Relaxed surfaces of Ni2B (I4/mcm)

Miller indices refer to the conventional cell with roughly a = 4.9 Å, c = 4.2 Å. A slab's termination, or an adsorbate's site, needn't be the most stable one. Unless it was free, the lattice is the bulk crystal's, which may come from another functional.

A (211) slab (8 B and 16 Ni atoms), relaxed in r2SCAN:
24
Lattice="4.0716 0 0 -0.7991 6.4343 0 0 0 20.8142" pbc="T T F"
B 1.695 4.146 7.2
Ni 0.458 0.842 7.318
Ni -0.345 4.491 7.395
Ni 2.59 2.339 7.47
B 0.607 2.778 7.715
Ni 1.687 6.071 7.79
B 3.502 1.088 8.986
Ni 1.582 4.123 9.195
Ni 1.512 1.436 9.424
Ni -0.398 5.714 9.413
Ni 3.592 3.046 9.718
B 1.67 6.082 9.873
B 0.512 4.495 10.941
Ni 3.46 1.096 11.096
Ni 1.469 2.707 11.39
Ni 2.579 4.863 11.401
Ni 1.399 0.02 11.619
B 3.55 3.055 11.828
Ni 0.494 4.506 13.025
B 2.374 1.364 13.099
Ni 0.391 1.804 13.344
Ni 2.527 6.086 13.419
Ni 2.523 3.3 13.497
B 0.487 6.431 13.614

A (211) slab with CO added as an adsorbate (16 B, 1 C, 32 Ni and 1 O atoms), relaxed in r2SCAN with the first 24 atoms held:
50
Lattice="3.2725 6.4343 0 -4.8707 6.4343 0 0 0 20.8142" pbc="T T F"
B -2.377 4.146 5.95
B 1.695 4.146 5.95
Ni -0.345 4.491 6.145
Ni -4.413 7.277 6.068
Ni -0.341 7.277 6.068
Ni -1.144 10.925 6.145
Ni -1.482 2.339 6.22
Ni -2.281 8.773 6.22
B 0.607 2.778 6.465
Ni -2.384 6.071 6.54
Ni 1.687 6.071 6.54
B -0.192 9.212 6.465
B -0.57 1.088 7.736
B -1.369 7.522 7.736
Ni -2.49 4.123 7.945
Ni 1.582 4.123 7.945
Ni -0.398 5.714 8.163
Ni -3.359 7.87 8.174
Ni 0.713 7.87 8.174
Ni -1.197 12.148 8.163
Ni -0.479 3.046 8.468
Ni -1.279 9.481 8.468
B -2.402 6.082 8.623
B 1.67 6.082 8.623
B 0.505 4.483 9.687
B -0.288 10.932 9.694
Ni -1.408 7.534 9.843
Ni -0.618 1.103 9.867
Ni -3.408 9.137 10.143
Ni -1.49 4.873 10.155
Ni 0.69 9.139 10.151
Ni -2.3 11.289 10.155
Ni 0.59 6.428 10.366
Ni -3.479 6.469 10.367
B -0.536 3.071 10.546
B -1.319 9.498 10.593
B -2.486 7.827 11.8
B 1.57 7.819 11.76
Ni -0.288 10.955 11.768
Ni 0.488 4.54 11.875
Ni 2.547 6.126 12.147
Ni -0.396 8.267 12.091
Ni 0.406 1.86 12.161
Ni -1.546 6.129 12.169
Ni -1.526 3.319 12.304
Ni -2.338 9.75 12.27
B -3.575 6.455 12.357
B 0.5 6.481 12.365
C 0.108 3.414 13.399
O 0.215 3.433 14.571

A (211) slab with CO added as an adsorbate (16 B, 1 C, 32 Ni and 1 O atoms), relaxed in r2SCAN with the first 24 atoms held:
50
Lattice="3.2725 6.4343 0 -4.8707 6.4343 0 0 0 20.8142" pbc="T T F"
B -2.377 4.146 5.95
B 1.695 4.146 5.95
Ni -0.345 4.491 6.145
Ni -4.413 7.277 6.068
Ni -0.341 7.277 6.068
Ni -1.144 10.925 6.145
Ni -1.482 2.339 6.22
Ni -2.281 8.773 6.22
B 0.607 2.778 6.465
Ni -2.384 6.071 6.54
Ni 1.687 6.071 6.54
B -0.192 9.212 6.465
B -0.57 1.088 7.736
B -1.369 7.522 7.736
Ni -2.49 4.123 7.945
Ni 1.582 4.123 7.945
Ni -0.398 5.714 8.163
Ni -3.359 7.87 8.174
Ni 0.713 7.87 8.174
Ni -1.197 12.148 8.163
Ni -0.479 3.046 8.468
Ni -1.279 9.481 8.468
B -2.402 6.082 8.623
B 1.67 6.082 8.623
B 0.513 4.5 9.688
B -0.299 10.93 9.686
Ni -0.617 1.092 9.84
Ni -1.409 7.533 9.839
Ni 0.659 9.142 10.132
Ni -1.497 4.856 10.151
Ni -3.385 9.136 10.177
Ni -2.298 11.322 10.151
Ni -3.471 6.457 10.355
Ni 0.598 6.466 10.375
B -0.527 3.052 10.566
B -1.321 9.497 10.588
Ni 0.458 4.504 11.759
B -2.496 7.831 11.776
Ni -0.292 10.944 11.765
B 1.572 7.741 11.882
Ni 0.348 1.739 12.078
Ni -1.554 6.101 12.146
Ni -0.419 8.251 12.085
Ni -1.553 3.258 12.237
B -3.558 6.451 12.346
Ni -2.394 9.785 12.325
Ni 2.519 5.954 12.376
B 0.454 6.433 12.362
C -2.207 11.013 13.706
O -2.119 11.036 14.864

A (211) slab with CO added as an adsorbate (16 B, 1 C, 32 Ni and 1 O atoms), relaxed in r2SCAN with the first 24 atoms held:
50
Lattice="3.2725 6.4343 0 -4.8707 6.4343 0 0 0 20.8142" pbc="T T F"
B -2.377 4.146 5.95
B 1.695 4.146 5.95
Ni -0.345 4.491 6.145
Ni -4.413 7.277 6.068
Ni -0.341 7.277 6.068
Ni -1.144 10.925 6.145
Ni -1.482 2.339 6.22
Ni -2.281 8.773 6.22
B 0.607 2.778 6.465
Ni -2.384 6.071 6.54
Ni 1.687 6.071 6.54
B -0.192 9.212 6.465
B -0.57 1.088 7.736
B -1.369 7.522 7.736
Ni -2.49 4.123 7.945
Ni 1.582 4.123 7.945
Ni -0.398 5.714 8.163
Ni -3.359 7.87 8.174
Ni 0.713 7.87 8.174
Ni -1.197 12.148 8.163
Ni -0.479 3.046 8.468
Ni -1.279 9.481 8.468
B -2.402 6.082 8.623
B 1.67 6.082 8.623
B 0.514 4.495 9.692
B -0.293 10.927 9.687
Ni -0.612 1.096 9.835
Ni -1.409 7.528 9.835
Ni -1.494 4.858 10.147
Ni 0.669 9.138 10.133
Ni -3.371 9.136 10.182
Ni -2.292 11.304 10.152
Ni -3.477 6.457 10.359
Ni 0.599 6.462 10.371
B -0.519 3.054 10.576
B -1.322 9.49 10.586
Ni 0.47 4.516 11.769
B -2.509 7.817 11.765
Ni -0.306 10.947 11.755
B 1.559 7.792 11.862
Ni 0.362 1.788 12.095
Ni -1.568 6.107 12.144
Ni -0.428 8.261 12.087
Ni -1.56 3.295 12.242
Ni 2.501 6.076 12.207
B -3.594 6.444 12.35
B 0.453 6.449 12.359
Ni -2.403 9.791 12.351
C -2.433 10.147 14.061
O -2.425 10.346 15.186

A (211) slab (16 B and 32 Ni atoms), relaxed in HSE06+D4 with the first 24 atoms held:
48
Lattice="3.2725 6.4343 0 -4.8707 6.4343 0 0 0 20.8142" pbc="T T F"
B -2.377 4.146 5.95
B 1.695 4.146 5.95
Ni -0.345 4.491 6.145
Ni -4.413 7.277 6.068
Ni -0.341 7.277 6.068
Ni -1.144 10.925 6.145
Ni -1.482 2.339 6.22
Ni -2.281 8.773 6.22
B 0.607 2.778 6.465
Ni -2.384 6.071 6.54
Ni 1.687 6.071 6.54
B -0.192 9.212 6.465
B -0.57 1.088 7.736
B -1.369 7.522 7.736
Ni -2.49 4.123 7.945
Ni 1.582 4.123 7.945
Ni -0.398 5.714 8.163
Ni -3.359 7.87 8.174
Ni 0.713 7.87 8.174
Ni -1.197 12.148 8.163
Ni -0.479 3.046 8.468
Ni -1.279 9.481 8.468
B -2.402 6.082 8.623
B 1.67 6.082 8.623
B 0.504 4.471 9.668
B -0.295 10.906 9.668
Ni -0.616 1.086 9.834
Ni -1.415 7.521 9.834
Ni -1.495 4.839 10.124
Ni -3.425 9.138 10.114
Ni 0.647 9.138 10.114
Ni -2.294 11.273 10.124
Ni -3.481 6.419 10.314
Ni 0.591 6.419 10.314
B -0.545 3.027 10.54
B -1.344 9.461 10.54
Ni 0.484 4.484 11.726
B -2.505 7.768 11.698
B 1.567 7.768 11.698
Ni -0.315 10.918 11.726
Ni 0.409 1.757 12.053
Ni -1.571 6.08 12.13
Ni 2.5 6.08 12.13
Ni -0.39 8.192 12.053
Ni -1.539 3.223 12.222
Ni -2.338 9.658 12.222
B -3.596 6.408 12.268
B 0.476 6.408 12.268

A (211) slab with H added as an adsorbate (16 B, 1 H and 32 Ni atoms), relaxed in HSE06+D4 with the first 24 atoms held:
49
Lattice="3.2725 6.4343 0 -4.8707 6.4343 0 0 0 20.8142" pbc="T T F"
B -2.377 4.146 5.95
B 1.695 4.146 5.95
Ni -0.345 4.491 6.145
Ni -4.413 7.277 6.068
Ni -0.341 7.277 6.068
Ni -1.144 10.925 6.145
Ni -1.482 2.339 6.22
Ni -2.281 8.773 6.22
B 0.607 2.778 6.465
Ni -2.384 6.071 6.54
Ni 1.687 6.071 6.54
B -0.192 9.212 6.465
B -0.57 1.088 7.736
B -1.369 7.522 7.736
Ni -2.49 4.123 7.945
Ni 1.582 4.123 7.945
Ni -0.398 5.714 8.163
Ni -3.359 7.87 8.174
Ni 0.713 7.87 8.174
Ni -1.197 12.148 8.163
Ni -0.479 3.046 8.468
Ni -1.279 9.481 8.468
B -2.402 6.082 8.623
B 1.67 6.082 8.623
B 0.501 4.478 9.675
B -0.298 10.904 9.669
Ni -0.609 1.082 9.828
Ni -1.421 7.53 9.849
Ni -1.502 4.833 10.127
Ni -3.418 9.14 10.124
Ni 0.64 9.137 10.114
Ni -2.302 11.288 10.123
Ni -3.482 6.393 10.322
Ni 0.584 6.44 10.313
B -1.358 9.478 10.519
B -0.543 3.032 10.554
Ni 0.491 4.499 11.719
B -2.503 7.774 11.682
B 1.576 7.786 11.674
Ni -0.327 10.923 11.778
Ni 0.413 1.77 12.05
Ni -1.563 6.102 12.119
Ni 2.492 6.102 12.139
Ni -0.374 8.231 12.107
Ni -1.534 3.234 12.229
Ni -2.332 9.667 12.233
B -3.599 6.426 12.279
B 0.466 6.432 12.264
H -0.823 9.747 12.912

A (211) slab with CO added as an adsorbate (16 B, 1 C, 32 Ni and 1 O atoms), relaxed in HSE06+D4 with the first 24 atoms held:
50
Lattice="3.2725 6.4343 0 -4.8707 6.4343 0 0 0 20.8142" pbc="T T F"
B -2.377 4.146 5.95
B 1.695 4.146 5.95
Ni -0.345 4.491 6.145
Ni -4.413 7.277 6.068
Ni -0.341 7.277 6.068
Ni -1.144 10.925 6.145
Ni -1.482 2.339 6.22
Ni -2.281 8.773 6.22
B 0.607 2.778 6.465
Ni -2.384 6.071 6.54
Ni 1.687 6.071 6.54
B -0.192 9.212 6.465
B -0.57 1.088 7.736
B -1.369 7.522 7.736
Ni -2.49 4.123 7.945
Ni 1.582 4.123 7.945
Ni -0.398 5.714 8.163
Ni -3.359 7.87 8.174
Ni 0.713 7.87 8.174
Ni -1.197 12.148 8.163
Ni -0.479 3.046 8.468
Ni -1.279 9.481 8.468
B -2.402 6.082 8.623
B 1.67 6.082 8.623
B 0.497 4.467 9.658
B -0.293 10.919 9.675
Ni -0.626 1.092 9.847
Ni -1.41 7.523 9.828
Ni -1.496 4.855 10.126
Ni -3.438 9.14 10.114
Ni 0.669 9.138 10.13
Ni -2.306 11.268 10.13
Ni -3.489 6.449 10.313
Ni 0.58 6.388 10.318
B -0.564 3.046 10.511
B -1.341 9.473 10.558
B 1.559 7.788 11.648
B -2.494 7.805 11.667
Ni -0.299 10.943 11.715
Ni 0.469 4.508 11.83
Ni 0.414 1.826 12.113
Ni -1.577 6.126 12.14
Ni 2.514 6.122 12.12
Ni -0.381 8.225 12.052
Ni -2.332 9.683 12.235
Ni -1.527 3.265 12.272
B -3.603 6.442 12.258
B 0.478 6.454 12.282
C 0.067 3.427 13.351
O 0.181 3.428 14.511
